Relaxed structures from a DFT study of W(C2H4)Br adsorbed on W(110)

They can include metastable forms and reference structures, such as a clean host or a free molecule. Learned potentials proposed many of the starting structures, and made any amorphous part.

A slab (BrC2H4W65), relaxed in rev-vdW-DF2 with the first 32 atoms held:
72
Lattice="10.9878 0 0 -3.6626 10.3594 0 0 0 22.5" pbc="T T F"
W 0 0 6
W 2.747 0 6
W 5.494 0 6
W 8.241 0 6
W -0.916 2.59 6
W 1.831 2.59 6
W 4.578 2.59 6
W 7.325 2.59 6
W -1.831 5.18 6
W 0.916 5.18 6
W 3.663 5.18 6
W 6.41 5.18 6
W -2.747 7.769 6
W 0 7.769 6
W 2.747 7.769 6
W 5.494 7.769 6
W 0.916 1.295 8.243
W 3.663 1.295 8.243
W 6.41 1.295 8.243
W 9.156 1.295 8.243
W 0 3.885 8.243
W 2.747 3.885 8.243
W 5.494 3.885 8.243
W 8.241 3.885 8.243
W -0.916 6.475 8.243
W 1.831 6.475 8.243
W 4.578 6.475 8.243
W 7.325 6.475 8.243
W -1.831 9.064 8.243
W 0.916 9.064 8.243
W 3.663 9.064 8.243
W 6.41 9.064 8.243
W 2.745 0.002 10.477
W 5.495 0.004 10.494
W 8.248 0.002 10.487
W -0.899 2.578 10.499
W 1.839 2.585 10.499
W 4.593 2.612 10.451
W 7.334 2.587 10.49
W -1.825 5.173 10.49
W 0.917 5.172 10.488
W 3.652 5.184 10.497
W 6.412 5.178 10.494
W 8.225 7.748 10.451
W -0.004 7.767 10.494
W 2.736 7.777 10.496
W 5.486 7.778 10.497
W -3.655 10.354 10.499
W 6.43 1.31 12.643
W 5.501 3.881 12.641
W -0.923 6.45 12.643
W 7.332 6.469 12.641
W 3.683 1.318 12.665
W 9.161 1.278 12.654
W 0.018 3.887 12.653
W 2.755 3.923 12.658
W 8.253 3.876 12.655
W 4.616 6.448 12.661
W 1.844 6.493 12.698
W -1.846 9.038 12.665
W 3.65 9.046 12.697
W 6.377 9.044 12.658
W 0.916 1.294 12.788
W 0.918 9.062 12.754
C 2.054 8.262 14.477
W -0.843 10.308 14.583
H 2.038 7.18 14.812
H 3.069 8.639 14.809
C 0.92 9.064 15.124
Br 0.902 1.308 15.545
H 0.288 8.392 15.744
H 1.34 9.886 15.742

A slab (BrC2H4W65), relaxed in rev-vdW-DF2 with the first 32 atoms held:
72
Lattice="10.9878 0 0 -3.6626 10.3594 0 0 0 22.5" pbc="T T F"
W 0 0 6
W 2.747 0 6
W 5.494 0 6
W 8.241 0 6
W -0.916 2.59 6
W 1.831 2.59 6
W 4.578 2.59 6
W 7.325 2.59 6
W -1.831 5.18 6
W 0.916 5.18 6
W 3.663 5.18 6
W 6.41 5.18 6
W -2.747 7.769 6
W 0 7.769 6
W 2.747 7.769 6
W 5.494 7.769 6
W 0.916 1.295 8.243
W 3.663 1.295 8.243
W 6.41 1.295 8.243
W 9.156 1.295 8.243
W 0 3.885 8.243
W 2.747 3.885 8.243
W 5.494 3.885 8.243
W 8.241 3.885 8.243
W -0.916 6.475 8.243
W 1.831 6.475 8.243
W 4.578 6.475 8.243
W 7.325 6.475 8.243
W -1.831 9.064 8.243
W 0.916 9.064 8.243
W 3.663 9.064 8.243
W 6.41 9.064 8.243
W 5.492 0.003 10.495
W 8.232 0.008 10.494
W -0.908 2.586 10.497
W 1.841 2.586 10.505
W 4.58 2.592 10.484
W 7.321 2.598 10.494
W -1.827 5.177 10.491
W 0.93 5.169 10.499
W 3.676 5.181 10.492
W 6.423 5.203 10.455
W -2.746 7.768 10.496
W 0.005 7.766 10.49
W 2.748 7.767 10.489
W 5.49 7.773 10.493
W -0.938 10.338 10.459
W 7.319 10.352 10.479
W 9.155 1.3 12.641
W 7.323 6.474 12.638
W -1.828 9.078 12.643
W 6.411 9.077 12.649
W 3.691 1.244 12.672
W 0.945 1.297 12.689
W -0.02 3.924 12.676
W 5.493 3.899 12.672
W 8.269 3.891 12.652
W -0.912 6.48 12.667
W 1.834 6.459 12.662
W 4.566 6.479 12.659
W 0.922 9.03 12.651
W 3.665 9.053 12.653
W 6.436 1.285 12.776
W 2.721 3.88 12.819
C 1.225 3.032 14.429
W 4.573 2.568 14.592
H 1.041 1.926 14.684
H 0.36 3.581 14.891
C 2.551 3.436 15.063
Br 6.528 1.245 15.524
H 2.5 4.384 15.618
H 2.837 2.624 15.811
